Relaxed structures: amorphous Sn72Si17W11 oxide

A learned potential made each cell by melting and quenching, and DFT then relaxed it at 0 K.

A cell of the glass, with its volume free (O68Si5Sn23W4), relaxed in r2SCAN+rVV10:
100
Lattice="11.0116 0 0 0 11.0116 0 0 0 11.0116" pbc="T T T"
O 10.342 4.897 0.033
O 4.543 5.285 0.009
O 10.17 0.431 0.23
Sn 1.002 5.839 0.233
Si 9.381 7.802 0.269
O 1.928 0.982 0.541
O 2.022 3.958 0.598
O 8.462 8.942 0.884
O 7.699 0.653 1.175
O 7.093 4.464 1.198
O 10.571 7.266 1.31
Sn 6.486 9.005 1.303
Sn 9.142 4.154 1.376
Sn 3.837 6.597 1.358
O 6.128 6.934 1.463
Sn 0.36 0.239 1.813
O 4.146 8.521 1.816
O 1.91 6.305 2.018
O 1.56 9.611 1.982
Si 8.427 1.094 2.601
O 8.79 2.67 2.641
O 0.877 1.913 2.742
O 10.819 4.446 2.672
O 4.444 5.232 2.829
O 4.706 10.736 2.848
O 9.71 0.189 2.929
O 8.569 5.544 2.917
Sn 0.771 7.725 2.91
O 3.956 2.236 3.048
Sn 6.558 5.442 2.984
O 6.969 9.147 3.148
W 3.266 9.631 3.157
Si 0.677 3.303 3.438
O 7.259 1.04 3.773
O 2.114 4.015 3.782
W 3.935 3.706 3.898
O 2.579 8.074 3.902
O 10.811 9.027 4.013
O 6.022 3.712 4.082
O 2.293 10.944 4.075
Sn 6.108 10.431 4.337
Sn 9.768 5.226 4.477
O 0.384 6.416 4.514
O 6.136 6.539 4.539
O 10.771 3.281 4.827
O 4.4 9.27 4.775
Sn 7.058 2.5 5.338
O 9.056 6.979 5.322
O 5.531 0.99 5.625
O 8.433 4.14 5.608
O 3.884 3.473 5.695
Sn 10.836 8.092 5.74
O 7.42 9.571 5.667
Sn 7.167 7.498 5.859
Sn 1.704 10.973 5.962
O 10.765 0.151 6.171
O 8.43 1.249 6.201
O 1.639 8.996 6.276
Sn 10.434 2.074 6.443
O 1.6 1.91 6.481
Sn 3.561 8.302 6.511
O 3.53 10.654 6.807
O 5.561 8.102 6.891
O 1.021 4.394 6.996
Si 4.833 0.556 7.062
O 3.149 6.428 7.061
O 9.639 8.961 7.105
O 6.612 3.207 7.204
Sn 8.254 10.476 7.291
Sn 2.721 3.359 7.361
O 0.232 7.011 7.377
O 7.709 6.365 7.509
Sn 8.25 4.366 7.738
O 4.304 1.853 7.875
O 5.992 10.763 7.859
O 9.68 2.979 7.961
Si 0.435 5.524 7.982
O 9.86 5.437 8.484
Sn 9.185 7.471 8.476
O 4.041 4.347 8.552
O 3.684 8.572 8.577
O 7.68 8.91 8.579
O 9.036 0.333 8.9
Sn 5.678 8.912 8.862
Sn 5.586 2.955 9.041
Sn 3.59 6.399 9.04
O 1.903 2.528 9.142
O 1.443 5.521 9.256
O 7.006 4.362 9.412
O 5.568 6.962 9.43
O 6.89 1.595 9.783
O 10.308 8.109 9.971
W 8.538 1.103 10.513
O 4.343 2.398 10.632
O 8.32 6.716 10.556
Sn 6.516 5.778 10.747
O 2.641 7.057 10.745
O 5.764 9.711 10.684
W 2.559 2.462 10.79
O 9.031 2.771 10.785

A cell of the glass, with its volume free (O67Si6Sn23W3), relaxed in r2SCAN+rVV10:
99
Lattice="10.8536 0 0 0 10.8536 0 0 0 10.8536" pbc="T T T"
O 4.361 4.097 0.035
O 7.654 1.238 0.262
O 9.981 3.431 0.65
W 7.614 6.748 0.673
O 2.322 10.184 0.654
Sn 7.859 3.258 0.886
O 7.017 5.125 1.285
Si 1.735 2.123 1.393
O 5.961 2.649 1.497
O 9.334 6.479 1.532
O 10.418 9.192 1.461
O 3.399 1.791 1.575
Sn 0.232 4.9 1.567
O 6.92 7.875 1.748
O 3.783 5.9 1.833
O 1.232 6.588 1.754
Sn 4.234 3.64 1.916
O 1.805 3.659 1.99
O 0.787 1.144 2.193
Sn 6.37 0.852 2.284
O 5.182 10.175 2.322
Si 2.614 6.865 2.483
O 2.895 8.449 2.528
Sn 1.05 10.021 2.488
O 8.258 3.047 2.818
O 8.096 0.221 2.92
O 10.38 5.1 3.441
Sn 9.739 7.119 3.519
O 0.587 8.269 3.695
O 5.033 7.304 3.808
Sn 4.266 9.313 3.797
O 2.572 10.613 3.817
O 5.646 1.777 3.935
O 4.485 4.219 3.853
O 8.471 8.573 4.025
O 2.535 6.376 4.093
O 10.778 10.768 4.229
O 8.062 6.001 4.289
Sn 8.723 4.072 4.397
Sn 8.879 0.366 4.671
Sn 6.865 7.618 4.727
W 4.197 5.699 4.853
O 9.509 2.266 5.17
O 5.924 9.374 5.221
Sn 1.491 0.591 5.299
O 1.411 2.662 5.333
Si 6.187 2.121 5.389
Sn 1.343 7.892 5.516
O 3.313 8.539 5.472
O 10.374 7.073 5.649
O 7.122 3.461 5.716
O 5.74 6.165 5.837
O 7.125 0.862 5.876
O 10.036 4.539 5.954
O 3.326 5.201 6.23
O 4.922 2.31 6.384
O 1.067 9.691 6.438
O 8.897 10.152 6.421
O 3.056 0.399 6.52
W 0.041 3.042 6.504
O 7.511 7.935 6.828
O 0.223 1.153 6.925
Sn 6.858 9.943 7.061
Si 4.198 1.261 7.346
Sn 9.28 6.94 7.293
O 2.016 7.516 7.397
Sn 3.498 9.185 7.38
O 7.89 5.59 7.611
O 5.046 10.711 7.603
Sn 10.416 10.311 7.691
O 9.321 2.895 7.947
Sn 6.014 6.44 7.909
O 5.163 8.213 7.864
O 0.885 3.63 7.996
Sn 7.339 3.613 8.017
O 5.604 4.556 8.23
O 10.142 8.424 8.298
O 10.465 5.815 8.452
O 3.59 1.887 8.664
O 6.575 1.931 8.707
O 3.377 5.949 8.994
Sn 1.484 6.32 8.964
O 7.415 10.34 8.975
O 2.885 9.883 9.162
Sn 10.233 3.939 9.482
O 10.486 10.69 9.608
Si 6.734 0.751 9.802
O 8.171 4.148 9.898
O 6.214 6.642 10.086
O 8.612 7.669 10.208
O 1.231 8.04 10.164
Sn 3.38 0.945 10.373
O 0.837 5.027 10.447
Sn 10.156 8.912 10.404
O 5.295 0.402 10.542
Si 2.602 8.933 10.502
O 1.659 1.974 10.628
Sn 4.356 6.04 10.683
O 3.792 7.957 10.849

A cell of the glass, with its volume free (O68Si5Sn23W4), relaxed in r2SCAN+rVV10:
100
Lattice="10.8925 0 0 0 10.8925 0 0 0 10.8925" pbc="T T T"
O 5.492 2.686 0.052
Sn 0.91 7.413 0.088
Sn 3.511 9.446 0.433
Sn 0.623 4.362 0.598
O 7.494 8.563 0.615
O 5.4 6.045 0.71
Si 9.127 8.843 0.667
Sn 6.596 4.418 0.825
O 9.955 7.491 0.799
O 3.387 0.526 0.926
Sn 5.46 1.049 1.271
O 0.427 1.066 1.274
O 1.629 9.21 1.252
Sn 9.394 2.188 1.426
O 1.417 6.004 1.63
O 4.675 8.551 1.764
O 7.41 3.004 1.904
Sn 6.415 7.551 1.937
O 9.631 9.868 1.87
O 9.954 4.2 2.042
O 1.518 3.241 2.207
O 7.506 5.839 2.206
O 6.879 0.418 2.652
Sn 0.867 10.559 2.662
O 4.929 2.073 2.866
O 9.115 1.439 3.205
Si 1.326 6.351 3.234
O 2.75 7.163 3.326
O 7.681 8.529 3.29
Sn 9.106 5.529 3.513
O 10.692 6.873 3.474
O 4.351 10.249 3.53
Sn 8.545 10.383 3.506
O 2.087 1.182 3.615
Sn 6.977 2.323 3.794
W 3.834 8.543 3.95
W 1.658 3.104 3.958
O 5.603 7.625 3.951
O 1.953 9.43 4.031
O 1.537 4.957 4.058
O 5.719 4.047 4.228
O 10.495 10.285 4.276
Sn 4.022 1.115 4.449
O 8.254 3.823 4.356
O 3.346 3.096 4.738
O 0.171 2.589 4.825
Si 7.043 8.116 4.876
O 8.13 6.837 4.985
O 5.906 1.341 5.266
O 7.471 9.81 5.257
O 10.029 5.159 5.427
O 8.396 1.537 5.627
O 3.626 5.72 5.648
O 1.456 7.218 5.613
O 3.819 8.581 5.645
Sn 0.722 9.128 5.62
W 4.816 4.406 5.739
Sn 9.481 3.222 5.851
O 3.221 0.466 6.093
O 6.276 7.896 6.332
O 9.896 8.62 6.396
O 1.628 4.203 6.647
O 6.188 5.192 6.616
Sn 9.521 6.718 6.603
Sn 7.153 0.412 6.704
W 1.844 5.898 6.917
O 4.435 3.211 7.038
O 1.483 9.922 7.329
O 0.288 6.304 7.694
O 9.615 3.555 7.764
Si 5.956 8.341 7.829
Sn 3.711 10.778 7.854
O 5.599 0.767 8.014
O 8.354 6.508 8.111
O 4.521 8.992 8.131
O 7.104 9.464 8.14
O 8.345 0.788 8.33
O 6.954 3.115 8.261
O 3.026 6.216 8.263
Sn 6.991 5.202 8.467
Sn 5.045 2.618 8.886
O 5.905 7.066 8.902
Si 1.103 9.932 8.929
O 3.358 1.543 9.063
Sn 8.716 2.616 9.241
O 5.138 4.635 9.335
O 0.595 0.514 9.392
O 0.528 8.551 9.415
O 2.688 10.039 9.548
Sn 4.246 6.316 9.825
Sn 7.531 10.514 9.83
O 0.645 5.694 10.084
O 7.883 4.515 10.214
O 9.252 9.697 10.193
Sn 1.885 1.458 10.608
O 10.214 2.937 10.618
O 2.133 3.374 10.614
O 3.031 7.564 10.682
O 5.676 10.563 10.709
O 8.104 1.393 10.838

A cell of the glass, with its volume free (O67Si6Sn23W3), relaxed in r2SCAN+rVV10:
99
Lattice="10.9507 0 0 0 10.9507 0 0 0 10.9507" pbc="T T T"
O 1.404 3.156 0.074
Si 7.868 7.242 0.189
O 7.588 5.663 0.406
O 2.62 0.542 0.468
Sn 6.401 1.565 1.032
W 1.366 1.674 1.07
O 5.079 3.913 1.131
O 0.085 5.687 1.133
O 2.968 5.613 1.285
Sn 5.013 7.859 1.373
O 7.099 8.062 1.373
O 10.846 0.692 1.463
W 1.607 7.042 1.47
O 6.971 10.615 1.478
O 8.123 2.138 1.768
O 3.082 8.12 2.022
Si 4.248 4.989 2.074
O 0.532 8.34 2.114
O 4.957 1.438 2.327
O 5.3 6.185 2.392
O 2.39 2.174 2.492
O 10.838 3.021 2.474
O 9.042 9.448 2.804
Sn 9.593 1.516 2.922
O 5.238 9.165 2.914
Sn 10.504 4.925 2.981
W 7.236 9.585 2.974
O 8.537 4.93 3.119
O 1.31 6.019 3.13
Si 3.629 1.306 3.199
O 2.997 10.799 3.32
O 3.762 4.394 3.55
Sn 10.733 9.063 3.916
Sn 3.384 9.007 3.999
O 10.606 0.177 4.18
O 9.966 7.101 4.171
O 7.187 8.069 4.166
O 7.253 10.893 4.195
Sn 7.857 6.257 4.342
O 3.528 6.977 4.529
O 3.892 1.994 4.64
O 6.69 2.721 4.653
O 1.559 8.718 4.672
Sn 2.19 5.409 4.796
O 9.129 2.197 4.855
Sn 5.056 3.638 5.049
O 0.172 4.812 4.984
O 6.086 5.501 5.131
O 1.411 2.329 5.347
O 4.81 8.854 5.645
Sn 7.432 1.288 5.778
Sn 10.688 1.498 5.934
Sn 4.807 6.823 6.027
O 3.708 4.908 6.134
Sn 10.607 6.622 6.13
O 10.314 8.773 6.105
O 8.62 6.082 6.21
O 3.411 10.772 6.176
O 9.112 0.215 6.582
Sn 2.852 1.674 6.579
O 1.561 6.224 6.595
O 6.063 0.159 6.675
Si 4.795 10.142 6.675
O 4.69 2.688 6.825
Si 9.478 9.672 7.21
O 1.021 0.622 7.301
O 6.128 7.225 7.429
O 8.142 8.893 7.542
O 7.235 2.267 7.669
O 10.089 2.791 7.656
O 2.12 3.24 7.804
O 3.735 6.89 7.944
Sn 8.031 6.964 7.986
Sn 2.897 5.085 8.096
O 10.045 6.627 8.224
O 4.688 9.623 8.244
O 10.376 9.944 8.54
O 3.622 1.236 8.56
Sn 5.369 2.279 8.668
Sn 8.443 3.459 8.718
O 7.369 5.13 8.663
Si 0.753 10.844 8.765
Sn 0.595 3.12 9.121
O 4.599 4.171 9.135
Sn 5.128 7.863 9.107
O 1.268 5.096 9.249
O 1.985 9.947 9.251
O 7.129 7.738 9.724
O 0.493 1.182 9.774
O 9.894 4.122 9.927
Sn 3.713 10.694 9.893
Sn 10.686 6.127 10.114
O 6.921 2.975 10.18
O 5.403 0.951 10.311
Sn 6.013 4.829 10.515
O 4.923 6.55 10.613
O 1.351 7.332 10.663
O 4.575 9.064 10.715
O 9.414 7.49 10.831

A cell of the glass, with its volume free (O68Si5Sn23W4), relaxed in r2SCAN+rVV10:
100
Lattice="10.8727 0 0 0 10.8727 0 0 0 10.8727" pbc="T T T"
O 4.656 4.014 0.021
O 1.253 7.344 0.147
O 6.334 6.082 0.289
O 3.588 6.299 0.577
Sn 5.369 9.839 0.552
O 9.32 10.691 0.63
Sn 10.46 1.645 0.732
Sn 10.687 5.725 0.708
O 6.759 0.582 0.776
Si 4.961 5.425 0.778
Sn 10.856 9.199 0.785
O 2.699 2.612 0.99
O 0.09 3.636 1.089
O 8.763 4.891 1.167
Sn 2.451 0.425 1.365
O 10.007 7.588 1.632
O 1.738 9.31 1.779
Sn 2.488 7.411 1.931
O 8.914 1.938 2.042
O 1.281 5.639 2.072
O 4.191 8.629 2.126
W 7.789 0.268 2.255
O 0.9 1.406 2.29
O 4.996 5.33 2.416
Sn 1.487 3.517 2.521
O 6.047 10.022 2.456
O 8.429 9.551 2.733
Sn 8.944 3.887 2.937
O 3.516 0.474 3.018
Si 5.286 8.859 3.341
O 6.916 3.933 3.39
O 8.72 5.995 3.55
O 6.302 7.631 3.466
O 2.998 4.037 3.613
Sn 9.623 7.87 3.631
O 10.73 9.559 3.599
Si 3.891 5.339 3.67
O 3.167 6.77 3.664
O 7.262 1.055 3.764
O 10.805 3.645 3.765
Sn 6.784 5.852 4.008
O 4.889 2.264 4.452
O 0.308 7.019 4.517
W 3.551 1.076 4.822
O 4.905 9.511 4.762
O 2.077 1.997 4.919
O 8.681 3.294 4.941
O 4.978 5.349 4.899
Sn 6.762 2.607 5.043
O 8.463 8.253 5.28
O 2.54 10.151 5.295
Sn 0.553 10.282 5.25
O 10.381 1.005 5.493
Sn 10.506 2.97 5.714
O 7.273 5.959 5.992
O 0.682 4.618 6.266
Sn 0.884 6.757 6.349
O 2.868 7.189 6.277
Sn 3.879 8.86 6.352
O 4.116 0.935 6.542
O 6.978 1.36 6.596
O 0.366 8.91 6.733
O 6.265 3.72 6.843
W 8.137 7.397 6.836
O 5.533 7.541 6.837
O 3.51 4.215 6.973
Sn 5.053 5.428 6.973
O 9.719 6.731 7.143
O 9.074 2.657 7.49
O 0.664 2.454 7.602
O 7.914 9.002 7.789
Sn 1.839 4.064 7.936
O 2.021 0.21 7.954
O 4.767 9.728 7.984
W 7.023 2.305 8.18
O 1.351 6.059 8.218
O 10.142 0.217 8.361
Si 10.187 1.876 8.375
Sn 3.817 0.635 8.567
O 7.269 6.629 8.608
Sn 0.832 9.699 8.563
O 4.49 6.245 8.804
O 2.397 8.546 8.769
O 5.458 1.75 8.863
Sn 5.74 8.016 8.877
O 7.885 1.024 9.178
O 3.005 2.443 9.2
O 7.303 3.75 9.315
Sn 8.562 10.071 9.418
Sn 2.671 6.779 9.6
O 10.212 8.878 9.735
O 9.792 5.9 9.845
O 10.185 2.436 9.864
O 2.189 4.591 9.994
Sn 7.917 5.404 10.167
O 6.947 9.163 10.213
O 4.528 8.38 10.39
Si 3.204 3.377 10.51
O 0.943 0.086 10.823
O 3.886 0.197 10.793

A cell of the glass, with its volume free (O67Si6Sn23W3), relaxed in r2SCAN+rVV10:
99
Lattice="10.8704 0 0 0 10.8704 0 0 0 10.8704" pbc="T T T"
O 8.991 5.405 0.07
Sn 7.518 6.681 0.072
O 2.414 8.763 0.075
O 4.122 0.246 0.184
O 3.637 3.84 0.238
O 9.979 10.548 0.286
O 1.457 0.903 0.567
W 10.636 1.567 0.576
O 0.338 7.219 0.753
O 8.756 1.92 0.899
Sn 10.664 5.278 1.075
O 6.12 7.35 1.241
Sn 2.573 7.084 1.276
Sn 2.685 10.393 1.336
Sn 9.967 8.672 1.423
O 6.178 2.621 1.546
O 0.109 3.287 1.466
Sn 5.152 4.3 1.533
Si 7.555 1.948 1.962
O 0.85 9.529 2.074
O 3.965 5.874 2.221
O 7.11 0.431 2.337
O 1.503 5.653 2.313
O 3.491 8.769 2.333
O 8.726 7.308 2.492
O 0.024 1.231 2.849
O 3.153 0.799 2.882
O 3.942 3.35 3.042
O 9.883 5.027 3.043
O 9.193 9.819 2.966
O 6.291 5.005 3.076
Sn 6.446 7.103 3.152
O 8.308 2.562 3.328
Si 7.65 10.214 3.38
Sn 10.45 3.117 3.46
O 6.562 9.059 3.472
Sn 2.781 4.963 3.757
Sn 0.261 10.336 3.807
W 4.202 1.701 4.086
Sn 4.15 9.154 4.226
Sn 9.467 6.672 4.305
O 0.096 8.026 4.336
O 4.846 7.312 4.36
O 4.977 0.067 4.545
O 1.305 3.704 4.546
O 2.061 9.707 4.557
O 5.954 2.553 4.802
O 7.452 6.325 4.814
O 7.777 10.86 4.878
Sn 6.188 4.646 5.091
O 2.32 6.407 5.199
Sn 7.961 1.974 5.293
O 9.98 2.544 5.299
O 4.138 4.656 5.326
O 10.268 0.085 5.433
O 3.15 1.992 5.391
O 10.106 5.487 5.772
O 8.766 8.117 5.814
Sn 1.485 8.165 5.815
O 7.91 3.889 5.991
O 3.564 8.958 6.218
Sn 0.771 3.019 6.486
Sn 8.979 9.993 6.519
O 6.141 8.705 6.69
Si 9.2 4.648 6.826
O 6.001 5.62 6.879
Sn 3.304 5.664 6.883
O 0.428 9.328 7.034
O 7.688 1.058 7.101
O 1.271 1.223 7.102
Sn 7.459 7.267 7.156
Si 4.699 8.629 7.324
O 10.131 3.624 7.624
O 1.984 4.273 7.552
O 1.756 7.132 7.619
O 8.461 5.662 7.841
Si 0.703 10.76 7.795
O 4.259 7.151 7.898
O 5.119 1.181 8.082
O 8.283 9.007 8.131
O 10.006 0.07 8.298
Si 6.698 1.495 8.378
O 6.878 3.084 8.588
O 4.159 4.634 8.555
O 4.286 9.412 8.71
Sn 6.166 4.89 8.796
O 1.905 10.322 8.84
O 6.686 6.878 9.107
Sn 2.69 8.026 9.148
Sn 3.648 0.512 9.203
O 2.595 2.297 9.27
O 7.201 0.573 9.627
W 2.627 4.05 9.651
Sn 8.672 10.177 9.693
O 10.621 2.139 9.849
O 1.038 4.553 10.293
O 2.918 6.336 10.26
O 6.222 4.967 10.813
O 8.548 8.485 10.842
